Relaxed structures from a DFT study of Sb on Ga's site at the inversion domain boundary of the type IDB* on (10-10) in GaN (P63mc)

They can include metastable forms and reference structures, such as a clean host or a free molecule. Learned potentials proposed many of the starting structures, and made any amorphous part.

A guest at one site (Ga143N144Sb), relaxed in r2SCAN:
288
Lattice="9.551 0 0 0 10.3685 0 0 0 33.1744" pbc="T T T"
N 0.001 3.173 0.835
N 3.201 3.181 0.827
N 6.351 3.181 0.827
Ga 0.001 5.129 0.85
Ga 0.001 10.309 0.846
Ga 3.194 10.313 0.842
Ga 6.358 10.313 0.842
Ga 3.188 5.133 0.852
Ga 6.364 5.133 0.852
N 0.001 8.36 0.855
N 3.188 8.362 0.854
N 6.365 8.362 0.854
Ga 1.61 2.527 1.708
Ga 7.942 2.527 1.708
N 1.599 0.578 1.757
N 4.776 0.589 1.775
N 7.953 0.578 1.757
Ga 4.776 2.542 1.772
N 1.591 5.77 1.767
N 4.776 5.772 1.777
N 7.962 5.77 1.767
Ga 1.595 7.719 1.766
Ga 4.776 7.726 1.781
Ga 7.957 7.719 1.766
N 1.657 3.205 3.52
N 7.896 3.206 3.52
N 4.776 3.189 3.617
Ga 4.776 5.145 3.622
Ga 1.602 5.18 3.616
Ga 7.95 5.18 3.616
N 1.603 8.332 3.612
N 7.95 8.332 3.612
N 4.776 8.377 3.618
Ga 1.628 10.274 3.583
Ga 4.776 10.331 3.623
Ga 7.924 10.274 3.583
N 0.001 0.45 4.466
N 3.178 0.604 4.532
N 6.375 0.604 4.532
Ga 3.202 2.552 4.548
Ga 6.351 2.552 4.548
N 3.191 5.784 4.541
N 6.361 5.784 4.541
N 0.001 5.752 4.573
Ga 0.001 7.729 4.553
Ga 3.194 7.734 4.55
Ga 6.358 7.734 4.55
Sb 0.001 2.561 4.662
Ga 3.182 0 6.401
Ga 6.37 0 6.401
N 3.168 3.219 6.389
N 6.384 3.219 6.389
Ga 3.182 5.17 6.401
Ga 6.371 5.17 6.401
N 0.001 8.4 6.388
N 3.196 8.428 6.375
N 6.356 8.428 6.375
Ga 0.001 10.333 6.415
Ga 0.001 5.246 6.515
N 0 3.496 7.108
N 1.586 0.626 7.284
N 4.776 0.628 7.278
N 7.967 0.626 7.284
Ga 4.776 2.606 7.29
N 4.776 5.791 7.275
N 1.643 5.879 7.281
N 7.909 5.879 7.281
Ga 1.614 7.819 7.294
Ga 4.776 7.777 7.279
Ga 7.939 7.819 7.294
Ga 1.611 2.629 7.408
Ga 7.941 2.629 7.408
Ga 4.776 0.672 9.236
N 4.776 2.653 9.237
Ga 4.776 5.844 9.23
Ga 1.597 5.861 9.228
Ga 7.955 5.861 9.228
N 4.776 7.823 9.222
N 1.594 7.85 9.241
N 7.958 7.85 9.241
Ga 1.6 0.64 9.259
Ga 7.952 0.64 9.259
N 1.644 2.587 9.342
N 7.908 2.587 9.342
N 0.001 0.022 10.132
N 3.201 0.02 10.13
N 6.351 0.02 10.13
Ga 0.001 3.272 10.078
N 0.001 5.223 10.11
N 3.186 5.219 10.125
N 6.367 5.219 10.125
Ga 0.001 8.456 10.127
Ga 3.194 8.452 10.121
Ga 6.359 8.452 10.121
Ga 3.205 3.271 10.163
Ga 6.348 3.271 10.163
Ga 0.001 0.696 11.965
Ga 3.189 0.682 11.972
Ga 6.363 0.682 11.972
N 0.001 2.642 11.96
N 3.2 2.63 11.999
N 6.352 2.63 11.999
Ga 0.001 5.859 11.958
Ga 3.185 5.866 11.968
Ga 6.367 5.866 11.968
N 0.001 7.81 11.966
N 3.187 7.814 11.965
N 6.366 7.814 11.965
N 1.592 0.039 12.875
N 4.776 0.034 12.885
N 7.96 0.039 12.875
Ga 1.588 3.266 12.877
Ga 4.776 3.271 12.912
Ga 7.964 3.266 12.877
N 1.593 5.221 12.875
N 4.776 5.225 12.883
N 7.96 5.221 12.875
Ga 1.592 8.453 12.875
Ga 4.776 8.451 12.881
Ga 7.961 8.453 12.875
Ga 1.592 0.678 14.713
Ga 4.776 0.676 14.721
Ga 7.96 0.678 14.713
N 1.592 2.63 14.72
N 4.776 2.627 14.742
N 7.96 2.63 14.72
Ga 1.592 5.861 14.711
Ga 4.776 5.863 14.719
Ga 7.96 5.861 14.711
N 1.593 7.814 14.714
N 4.776 7.814 14.72
N 7.959 7.814 14.714
N 0.001 0.036 15.63
N 3.182 0.036 15.633
N 6.37 0.036 15.633
Ga 0.001 3.268 15.632
Ga 3.18 3.268 15.638
Ga 6.372 3.268 15.638
N 0.001 5.221 15.63
N 3.183 5.221 15.632
N 6.37 5.221 15.632
Ga 0.001 8.452 15.628
Ga 3.183 8.452 15.631
Ga 6.369 8.452 15.631
Ga 0.001 0.675 17.465
Ga 3.183 0.675 17.467
Ga 6.369 0.675 17.467
N 0.001 2.628 17.47
N 3.182 2.627 17.475
N 6.37 2.627 17.475
Ga 0.001 5.859 17.465
Ga 3.183 5.859 17.467
Ga 6.369 5.859 17.467
N 0.001 7.812 17.467
N 3.184 7.812 17.469
N 6.368 7.812 17.469
N 1.592 0.035 18.384
N 4.776 0.035 18.383
N 7.961 0.035 18.384
Ga 1.591 3.267 18.384
Ga 4.776 3.267 18.383
Ga 7.961 3.267 18.384
N 1.592 5.22 18.384
N 4.776 5.22 18.383
N 7.961 5.22 18.384
Ga 1.592 8.451 18.381
Ga 4.776 8.451 18.38
Ga 7.96 8.451 18.381
Ga 1.592 0.672 20.22
Ga 4.776 0.672 20.22
Ga 7.96 0.672 20.22
N 1.592 2.625 20.222
N 4.776 2.626 20.221
N 7.96 2.625 20.222
Ga 1.592 5.857 20.22
Ga 4.776 5.856 20.219
Ga 7.96 5.857 20.22
N 1.592 7.81 20.22
N 4.776 7.81 20.219
N 7.96 7.81 20.22
N 0.001 0.034 21.136
N 3.184 0.034 21.135
N 6.368 0.034 21.135
Ga 0.001 3.269 21.127
Ga 3.184 3.269 21.126
Ga 6.368 3.269 21.126
N 0.001 5.219 21.136
N 3.184 5.219 21.135
N 6.368 5.219 21.135
Ga 0.001 8.454 21.126
Ga 3.184 8.454 21.125
Ga 6.368 8.454 21.125
Ga 0.001 0.671 22.979
Ga 3.184 0.671 22.979
Ga 6.368 0.671 22.979
N 0.001 2.615 22.967
N 3.184 2.615 22.967
N 6.368 2.615 22.967
Ga 0.001 5.856 22.979
Ga 3.184 5.856 22.978
Ga 6.368 5.856 22.978
N 0.001 7.8 22.967
N 3.184 7.8 22.966
N 6.368 7.8 22.966
Ga 1.592 3.246 23.847
Ga 4.776 3.246 23.847
Ga 7.96 3.246 23.847
Ga 1.592 8.429 23.848
Ga 4.776 8.43 23.848
Ga 7.96 8.429 23.848
N 1.592 0.042 23.859
N 4.776 0.042 23.859
N 7.96 0.042 23.859
N 1.592 5.227 23.859
N 4.776 5.227 23.858
N 7.96 5.227 23.859
N 1.592 3.177 25.793
N 4.776 3.177 25.793
N 7.961 3.177 25.793
Ga 1.592 5.158 25.801
Ga 4.776 5.158 25.801
Ga 7.96 5.158 25.801
N 1.592 8.361 25.795
N 4.776 8.361 25.795
N 7.96 8.361 25.795
Ga 1.592 10.342 25.801
Ga 4.776 10.342 25.8
Ga 7.96 10.342 25.801
N 0.001 0.603 26.688
N 3.184 0.603 26.686
N 6.368 0.603 26.686
Ga 0.001 2.547 26.669
Ga 3.184 2.547 26.666
Ga 6.369 2.547 26.666
N 0.001 5.787 26.688
N 3.184 5.788 26.687
N 6.368 5.788 26.687
Ga 0.001 7.731 26.672
Ga 3.184 7.731 26.671
Ga 6.368 7.731 26.671
N 0.001 3.183 28.516
N 3.183 3.184 28.513
N 6.369 3.184 28.513
Ga 0.001 5.133 28.525
Ga 3.184 5.133 28.523
Ga 6.368 5.133 28.523
N 0.001 8.367 28.521
N 3.184 8.367 28.519
N 6.369 8.367 28.519
Ga 0.001 10.316 28.524
Ga 3.184 10.316 28.522
Ga 6.369 10.316 28.522
N 1.593 0.591 29.434
N 4.776 0.591 29.43
N 7.96 0.591 29.434
Ga 1.593 2.545 29.425
Ga 4.776 2.545 29.418
Ga 7.959 2.545 29.425
N 1.593 5.775 29.436
N 4.776 5.776 29.434
N 7.96 5.775 29.436
Ga 1.593 7.729 29.432
Ga 4.776 7.729 29.43
Ga 7.96 7.729 29.432
N 1.595 3.18 31.265
N 4.776 3.183 31.253
N 7.958 3.18 31.265
Ga 1.594 5.133 31.271
Ga 4.776 5.135 31.269
Ga 7.959 5.133 31.271
N 1.593 8.364 31.275
N 4.776 8.364 31.271
N 7.96 8.364 31.275
Ga 1.593 10.316 31.269
Ga 4.776 10.315 31.263
Ga 7.959 10.316 31.269
N 0.001 0.586 32.186
N 3.187 0.587 32.183
N 6.365 0.587 32.183
Ga 0.001 2.539 32.169
Ga 3.193 2.54 32.168
Ga 6.359 2.54 32.168
N 0.001 5.77 32.19
N 3.185 5.772 32.19
N 6.367 5.772 32.19
Ga 0.001 7.723 32.188
Ga 3.186 7.724 32.188
Ga 6.366 7.724 32.188

A guest at one site (Ga143N144Sb), relaxed in r2SCAN:
288
Lattice="9.551 0 0 0 10.3685 0 0 0 33.1744" pbc="T T T"
N 3.202 3.223 0.846
N 9.504 3.231 0.84
Ga 9.515 5.163 0.848
Ga 9.489 10.345 0.777
Ga 3.166 10.354 0.821
N 6.357 3.2 0.863
Ga 3.19 5.162 0.852
Ga 6.352 5.156 0.868
N 3.152 8.389 0.87
N 6.347 8.389 0.871
N 9.534 8.384 0.863
Ga 6.34 10.341 0.862
N 1.514 0.754 1.503
Ga 1.574 2.649 1.723
N 4.751 0.607 1.8
N 7.941 0.596 1.777
Ga 4.768 2.564 1.786
Ga 7.947 2.553 1.776
N 1.577 5.741 1.766
N 4.766 5.808 1.792
N 7.94 5.792 1.797
Ga 1.566 7.68 1.766
Ga 7.941 7.742 1.788
Ga 4.752 7.761 1.794
Sb 1.792 10.274 3.525
N 1.625 3.183 3.617
N 4.815 3.212 3.619
N 7.973 3.165 3.623
Ga 7.944 5.117 3.629
Ga 1.589 5.16 3.636
Ga 4.794 5.152 3.627
N 4.76 8.381 3.648
N 7.954 8.362 3.636
Ga 7.984 10.312 3.614
N 1.53 8.077 3.668
Ga 4.819 10.346 3.661
N 0.052 0.584 4.54
Ga 6.384 2.535 4.547
Ga 0.029 2.565 4.534
N 6.431 0.586 4.561
Ga 3.241 2.638 4.59
N 3.203 5.73 4.575
N 9.52 5.697 4.578
N 6.373 5.781 4.561
Ga 9.487 7.635 4.584
Ga 3.194 7.666 4.571
Ga 6.359 7.73 4.55
N 3.415 0.747 4.765
N 0.021 3.166 6.393
N 3.2 3.223 6.445
N 6.38 3.188 6.391
Ga 0.002 5.11 6.427
Ga 3.195 5.148 6.441
Ga 6.374 5.136 6.408
N 3.194 8.38 6.397
N 6.378 8.377 6.394
N 9.549 8.366 6.394
Ga 0.032 10.307 6.419
Ga 6.399 10.321 6.415
Ga 3.249 10.329 6.499
N 1.616 0.571 7.311
N 7.995 0.576 7.291
Ga 1.611 2.556 7.294
Ga 4.796 2.553 7.299
Ga 7.973 2.555 7.279
N 1.59 5.772 7.295
N 4.794 5.777 7.301
N 7.965 5.758 7.3
Ga 1.597 7.749 7.282
Ga 7.962 7.742 7.293
Ga 4.791 7.753 7.291
N 4.843 0.571 7.362
Ga 7.978 0.651 9.243
N 1.602 2.632 9.238
N 4.789 2.64 9.247
N 7.97 2.632 9.227
Ga 1.599 5.841 9.242
Ga 4.788 5.84 9.246
Ga 7.967 5.834 9.245
N 1.603 7.823 9.23
N 4.788 7.822 9.236
N 7.969 7.816 9.235
Ga 1.606 0.653 9.258
Ga 4.809 0.659 9.284
N 0.014 0.021 10.135
N 3.2 0.025 10.139
Ga 0.009 3.262 10.113
Ga 3.194 3.267 10.116
Ga 6.382 3.265 10.118
N 0.01 5.206 10.129
N 3.192 5.211 10.127
N 6.378 5.208 10.134
Ga 0.01 8.446 10.114
Ga 3.195 8.449 10.115
Ga 6.38 8.447 10.12
N 6.399 0.021 10.151
Ga 0.01 0.677 11.974
Ga 3.193 0.679 11.977
Ga 6.385 0.678 11.983
N 0.007 2.626 11.961
N 3.192 2.628 11.963
N 6.379 2.627 11.965
Ga 0.008 5.861 11.969
Ga 3.192 5.862 11.968
Ga 6.376 5.861 11.972
N 0.008 7.81 11.96
N 3.192 7.811 11.961
N 6.376 7.81 11.965
N 1.601 0.034 12.882
N 4.787 0.035 12.882
N 7.974 0.032 12.888
Ga 1.599 3.265 12.876
Ga 4.784 3.265 12.877
Ga 7.969 3.265 12.879
N 1.6 5.218 12.878
N 4.783 5.218 12.878
N 7.968 5.218 12.88
Ga 1.6 8.448 12.876
Ga 4.784 8.449 12.877
Ga 7.969 8.448 12.878
Ga 1.598 0.675 14.719
Ga 4.782 0.675 14.719
Ga 7.967 0.675 14.722
N 1.597 2.628 14.715
N 4.781 2.628 14.716
N 7.965 2.628 14.717
Ga 1.597 5.859 14.716
Ga 4.781 5.86 14.716
Ga 7.965 5.859 14.717
N 1.597 7.812 14.715
N 4.781 7.812 14.715
N 7.965 7.811 14.716
N 0.007 0.035 15.635
N 3.189 0.036 15.632
N 6.373 0.036 15.633
Ga 0.005 3.268 15.632
Ga 3.189 3.267 15.631
Ga 6.372 3.268 15.632
N 0.006 5.22 15.632
N 3.189 5.22 15.631
N 6.372 5.22 15.631
Ga 0.005 8.451 15.632
Ga 3.188 8.452 15.631
Ga 6.372 8.451 15.631
Ga 0.003 0.676 17.47
Ga 3.186 0.676 17.469
Ga 6.37 0.676 17.469
N 0.002 2.629 17.469
N 3.185 2.629 17.468
N 6.369 2.629 17.468
Ga 0.002 5.861 17.468
Ga 3.186 5.861 17.468
Ga 6.369 5.861 17.468
N 0.002 7.813 17.468
N 3.185 7.813 17.467
N 6.369 7.813 17.468
N 1.594 0.037 18.384
N 4.777 0.038 18.384
N 7.961 0.038 18.384
Ga 1.593 3.27 18.383
Ga 4.777 3.27 18.383
Ga 7.96 3.27 18.383
N 1.594 5.222 18.383
N 4.777 5.222 18.383
N 7.961 5.222 18.383
Ga 1.593 8.454 18.383
Ga 4.777 8.454 18.383
Ga 7.96 8.454 18.383
Ga 1.59 0.677 20.222
Ga 4.774 0.677 20.222
Ga 7.958 0.677 20.222
N 1.59 2.63 20.22
N 4.773 2.63 20.22
N 7.957 2.63 20.22
Ga 1.59 5.861 20.222
Ga 4.774 5.861 20.222
Ga 7.958 5.861 20.222
N 1.59 7.814 20.22
N 4.773 7.815 20.22
N 7.957 7.815 20.22
N 3.182 0.04 21.134
N 6.365 0.04 21.135
N 9.549 0.04 21.135
Ga 3.181 3.275 21.129
Ga 6.365 3.275 21.129
Ga 9.549 3.275 21.129
N 3.182 5.224 21.136
N 6.365 5.224 21.136
N 9.549 5.224 21.136
Ga 3.181 8.459 21.128
Ga 6.365 8.459 21.128
Ga 9.549 8.459 21.129
Ga 3.178 0.679 22.979
Ga 6.362 0.679 22.98
Ga 9.546 0.679 22.98
N 3.177 2.623 22.968
N 6.362 2.623 22.968
N 9.546 2.623 22.968
Ga 3.178 5.864 22.981
Ga 6.362 5.863 22.981
Ga 9.546 5.864 22.982
N 3.177 7.807 22.967
N 6.362 7.807 22.967
N 9.546 7.807 22.967
N 4.769 0.05 23.855
N 7.954 0.05 23.856
N 1.586 0.05 23.858
Ga 1.586 3.255 23.853
Ga 4.769 3.255 23.852
Ga 7.954 3.255 23.852
N 1.586 5.236 23.861
N 4.77 5.236 23.859
N 7.954 5.236 23.86
Ga 1.586 8.438 23.853
Ga 4.769 8.438 23.851
Ga 7.953 8.438 23.852
N 1.581 3.191 25.798
N 4.764 3.191 25.796
N 7.95 3.191 25.796
Ga 1.582 5.172 25.806
Ga 4.765 5.171 25.805
Ga 7.95 5.171 25.805
N 1.581 8.375 25.798
N 4.764 8.375 25.795
N 7.949 8.375 25.796
Ga 1.581 10.356 25.802
Ga 4.763 10.356 25.798
Ga 7.95 10.356 25.8
N 3.173 0.619 26.684
N 6.355 0.619 26.675
N 9.54 0.619 26.684
Ga 3.173 2.563 26.676
Ga 6.356 2.563 26.672
Ga 9.541 2.563 26.676
N 3.174 5.803 26.691
N 6.357 5.802 26.687
N 9.541 5.803 26.691
Ga 3.173 7.747 26.677
Ga 6.356 7.746 26.673
Ga 9.54 7.747 26.677
N 3.17 3.203 28.522
N 6.353 3.204 28.516
N 9.538 3.202 28.522
Ga 3.171 5.152 28.532
Ga 6.354 5.151 28.527
Ga 9.538 5.151 28.531
N 3.17 8.386 28.523
N 6.352 8.385 28.519
N 9.536 8.386 28.524
Ga 3.17 10.336 28.524
Ga 6.349 10.334 28.509
Ga 9.536 10.336 28.524
N 1.578 0.613 29.427
N 4.766 0.612 29.425
N 7.934 0.613 29.414
Ga 1.579 2.567 29.438
Ga 4.764 2.566 29.434
Ga 7.942 2.566 29.432
N 1.579 5.796 29.442
N 4.764 5.796 29.44
N 7.944 5.795 29.438
Ga 4.762 7.748 29.438
Ga 7.942 7.747 29.435
Ga 1.578 7.75 29.439
Ga 7.919 10.337 31.244
N 1.578 3.204 31.28
N 4.765 3.206 31.272
N 7.939 3.206 31.269
Ga 1.578 5.157 31.282
Ga 4.763 5.157 31.278
Ga 7.941 5.157 31.276
N 1.575 8.392 31.278
N 4.761 8.386 31.279
N 7.934 8.385 31.275
Ga 1.574 10.346 31.265
Ga 4.767 10.339 31.259
N 9.502 0.611 32.126
N 3.184 0.611 32.159
N 6.347 0.611 32.196
Ga 3.175 2.563 32.189
Ga 6.352 2.567 32.195
Ga 9.53 2.562 32.185
N 3.172 5.803 32.193
N 6.352 5.795 32.204
N 9.532 5.804 32.189
Ga 6.348 7.747 32.203
Ga 3.166 7.755 32.196
Ga 9.531 7.753 32.188

A guest at one site (Ga143N144Sb), relaxed in r2SCAN:
288
Lattice="9.551 0 0 0 10.3685 0 0 0 33.1744" pbc="T T T"
N 3.23 3.231 0.84
N 9.532 3.223 0.845
Ga 3.219 5.163 0.848
Ga 3.245 10.344 0.776
Ga 0.017 10.354 0.821
N 6.378 3.2 0.862
Ga 6.382 5.156 0.867
Ga 9.544 5.162 0.852
N 0.031 8.389 0.869
N 3.201 8.384 0.862
N 6.387 8.388 0.87
Ga 6.395 10.341 0.861
N 1.669 0.754 1.502
Ga 1.609 2.648 1.722
N 4.793 0.596 1.777
N 7.984 0.607 1.799
Ga 4.787 2.553 1.775
Ga 7.966 2.564 1.785
N 1.606 5.741 1.766
N 4.794 5.792 1.797
N 7.969 5.808 1.792
Ga 1.618 7.68 1.765
Ga 4.793 7.742 1.788
Ga 7.982 7.761 1.794
Sb 1.39 10.274 3.525
N 1.558 3.183 3.616
N 4.761 3.165 3.623
N 7.919 3.212 3.619
Ga 4.79 5.117 3.628
Ga 1.594 5.161 3.635
Ga 7.94 5.152 3.626
N 4.78 8.362 3.635
N 7.974 8.381 3.648
Ga 4.75 10.312 3.614
N 1.653 8.077 3.668
Ga 7.915 10.346 3.66
N 3.131 0.584 4.54
Ga 6.35 2.535 4.546
Ga 3.154 2.565 4.534
Ga 6.375 7.73 4.549
N 6.303 0.586 4.56
Ga 9.493 2.638 4.589
N 3.214 5.697 4.578
N 9.531 5.73 4.575
N 6.361 5.781 4.56
Ga 3.247 7.635 4.583
Ga 9.54 7.666 4.57
N 9.32 0.747 4.764
N 3.162 3.166 6.392
N 6.354 3.188 6.39
N 9.534 3.223 6.444
Ga 3.181 5.11 6.426
Ga 6.36 5.136 6.408
Ga 9.538 5.148 6.44
N 3.185 8.367 6.394
N 6.356 8.377 6.393
N 9.54 8.38 6.396
Ga 3.151 10.307 6.418
Ga 6.335 10.321 6.414
Ga 9.485 10.329 6.499
N 1.567 0.571 7.311
N 4.739 0.576 7.29
Ga 1.572 2.556 7.293
Ga 4.761 2.555 7.278
Ga 7.938 2.553 7.298
N 1.593 5.773 7.295
N 4.769 5.758 7.299
N 7.94 5.777 7.3
Ga 1.586 7.749 7.282
Ga 4.772 7.743 7.292
Ga 7.943 7.753 7.29
N 7.891 0.571 7.361
Ga 4.756 0.652 9.243
N 1.581 2.632 9.238
N 4.764 2.633 9.226
N 7.945 2.64 9.246
Ga 1.584 5.841 9.242
Ga 4.766 5.834 9.244
Ga 7.946 5.84 9.246
N 1.58 7.823 9.229
N 4.765 7.816 9.234
N 7.946 7.822 9.236
Ga 1.577 0.653 9.257
Ga 7.925 0.66 9.284
N 3.169 0.022 10.134
N 9.534 0.025 10.138
Ga 3.173 3.262 10.113
Ga 6.352 3.265 10.117
Ga 9.54 3.267 10.116
N 3.173 5.207 10.128
N 6.356 5.209 10.133
N 9.542 5.212 10.126
Ga 3.172 8.447 10.113
Ga 6.354 8.447 10.119
Ga 9.539 8.45 10.114
N 6.335 0.022 10.15
Ga 3.173 0.677 11.973
Ga 6.349 0.678 11.982
Ga 9.54 0.679 11.976
N 3.175 2.627 11.96
N 6.355 2.628 11.964
N 9.542 2.628 11.963
Ga 3.175 5.861 11.968
Ga 6.358 5.862 11.972
Ga 9.542 5.862 11.968
N 3.174 7.81 11.96
N 6.358 7.81 11.964
N 9.542 7.812 11.96
N 1.582 0.034 12.881
N 4.76 0.033 12.888
N 7.947 0.035 12.881
Ga 1.583 3.265 12.876
Ga 4.765 3.265 12.879
Ga 7.95 3.265 12.876
N 1.583 5.219 12.877
N 4.766 5.219 12.879
N 7.951 5.219 12.878
Ga 1.583 8.449 12.876
Ga 4.765 8.448 12.878
Ga 7.95 8.449 12.876
Ga 1.585 0.676 14.718
Ga 4.767 0.676 14.722
Ga 7.952 0.676 14.718
N 1.586 2.628 14.715
N 4.769 2.628 14.717
N 7.953 2.628 14.715
Ga 1.586 5.86 14.715
Ga 4.769 5.86 14.717
Ga 7.953 5.86 14.715
N 1.586 7.812 14.714
N 4.769 7.812 14.716
N 7.953 7.812 14.715
N 3.176 0.036 15.634
N 6.361 0.036 15.633
N 9.544 0.036 15.632
Ga 3.177 3.268 15.632
Ga 6.362 3.268 15.631
Ga 9.545 3.268 15.63
N 3.177 5.22 15.631
N 6.362 5.22 15.63
N 9.545 5.22 15.63
Ga 3.178 8.452 15.631
Ga 6.362 8.452 15.631
Ga 9.546 8.452 15.63
Ga 3.18 0.677 17.47
Ga 6.364 0.676 17.469
Ga 9.548 0.677 17.468
N 3.181 2.629 17.468
N 6.365 2.629 17.468
N 9.549 2.629 17.467
Ga 3.181 5.861 17.468
Ga 6.365 5.861 17.467
Ga 9.548 5.861 17.467
N 3.181 7.813 17.467
N 6.365 7.813 17.467
N 9.549 7.813 17.467
N 1.589 0.038 18.383
N 4.773 0.038 18.383
N 7.957 0.038 18.383
Ga 1.59 3.27 18.382
Ga 4.774 3.27 18.382
Ga 7.957 3.27 18.382
N 1.589 5.222 18.383
N 4.773 5.222 18.383
N 7.957 5.222 18.383
Ga 1.59 8.454 18.382
Ga 4.774 8.454 18.382
Ga 7.957 8.454 18.382
Ga 1.593 0.677 20.221
Ga 4.776 0.677 20.221
Ga 7.96 0.677 20.221
N 1.593 2.631 20.219
N 4.777 2.63 20.219
N 7.961 2.63 20.219
Ga 1.593 5.861 20.221
Ga 4.776 5.861 20.221
Ga 7.96 5.861 20.221
N 1.593 7.815 20.219
N 4.777 7.815 20.219
N 7.961 7.815 20.219
N 0.002 0.04 21.134
N 3.185 0.04 21.134
N 6.369 0.04 21.134
Ga 0.002 3.275 21.128
Ga 3.185 3.275 21.128
Ga 6.369 3.275 21.128
N 0.001 5.224 21.135
N 3.185 5.224 21.135
N 6.369 5.224 21.135
Ga 0.002 8.459 21.128
Ga 3.185 8.459 21.128
Ga 6.369 8.459 21.128
Ga 0.005 0.679 22.979
Ga 3.188 0.679 22.979
Ga 6.372 0.679 22.979
N 0.006 2.623 22.967
N 3.189 2.623 22.967
N 6.373 2.623 22.967
Ga 0.005 5.863 22.981
Ga 3.188 5.864 22.981
Ga 6.372 5.863 22.981
N 0.006 7.807 22.966
N 3.189 7.807 22.967
N 6.373 7.807 22.967
N 4.78 0.05 23.855
N 7.965 0.05 23.854
N 1.597 0.05 23.857
Ga 1.597 3.255 23.853
Ga 4.781 3.255 23.852
Ga 7.965 3.255 23.851
N 1.597 5.236 23.86
N 4.78 5.236 23.859
N 7.964 5.236 23.859
Ga 1.597 8.438 23.852
Ga 4.781 8.438 23.851
Ga 7.965 8.437 23.85
N 1.602 3.191 25.797
N 4.785 3.191 25.796
N 7.971 3.191 25.795
Ga 1.601 5.171 25.806
Ga 4.784 5.171 25.804
Ga 7.97 5.171 25.804
N 1.602 8.375 25.797
N 4.786 8.375 25.796
N 7.971 8.374 25.795
Ga 1.602 10.356 25.802
Ga 4.784 10.356 25.799
Ga 7.971 10.356 25.797
N 0.01 0.619 26.684
N 3.194 0.619 26.684
N 6.379 0.619 26.674
Ga 0.01 2.563 26.676
Ga 3.194 2.562 26.676
Ga 6.378 2.563 26.671
N 0.01 5.803 26.69
N 3.193 5.803 26.69
N 6.377 5.802 26.687
Ga 0.01 7.746 26.676
Ga 3.194 7.747 26.676
Ga 6.379 7.745 26.673
N 0.013 3.202 28.521
N 3.196 3.202 28.521
N 6.381 3.203 28.515
Ga 0.012 5.151 28.531
Ga 3.196 5.151 28.531
Ga 6.381 5.151 28.526
N 0.013 8.386 28.523
N 3.198 8.386 28.523
N 6.383 8.384 28.518
Ga 0.013 10.336 28.523
Ga 3.199 10.336 28.523
Ga 6.385 10.334 28.509
N 1.605 0.613 29.426
N 4.8 0.612 29.413
N 7.968 0.611 29.424
Ga 1.605 2.566 29.437
Ga 4.792 2.566 29.431
Ga 7.97 2.566 29.433
N 1.604 5.796 29.442
N 4.79 5.795 29.437
N 7.97 5.795 29.439
Ga 4.792 7.747 29.435
Ga 7.972 7.748 29.437
Ga 1.606 7.75 29.438
Ga 4.816 10.337 31.243
N 1.605 3.204 31.279
N 4.795 3.206 31.269
N 7.97 3.205 31.271
Ga 1.606 5.157 31.281
Ga 4.793 5.157 31.276
Ga 7.971 5.157 31.277
N 1.608 8.392 31.277
N 4.8 8.385 31.275
N 7.973 8.386 31.278
Ga 1.61 10.346 31.264
Ga 7.967 10.338 31.259
N 3.232 0.611 32.126
N 0 0.61 32.158
N 6.388 0.611 32.195
Ga 0.008 2.563 32.189
Ga 3.205 2.562 32.185
Ga 6.382 2.567 32.194
N 0.011 5.803 32.192
N 3.202 5.804 32.189
N 6.382 5.794 32.203
Ga 6.386 7.747 32.202
Ga 0.017 7.755 32.195
Ga 3.203 7.753 32.187
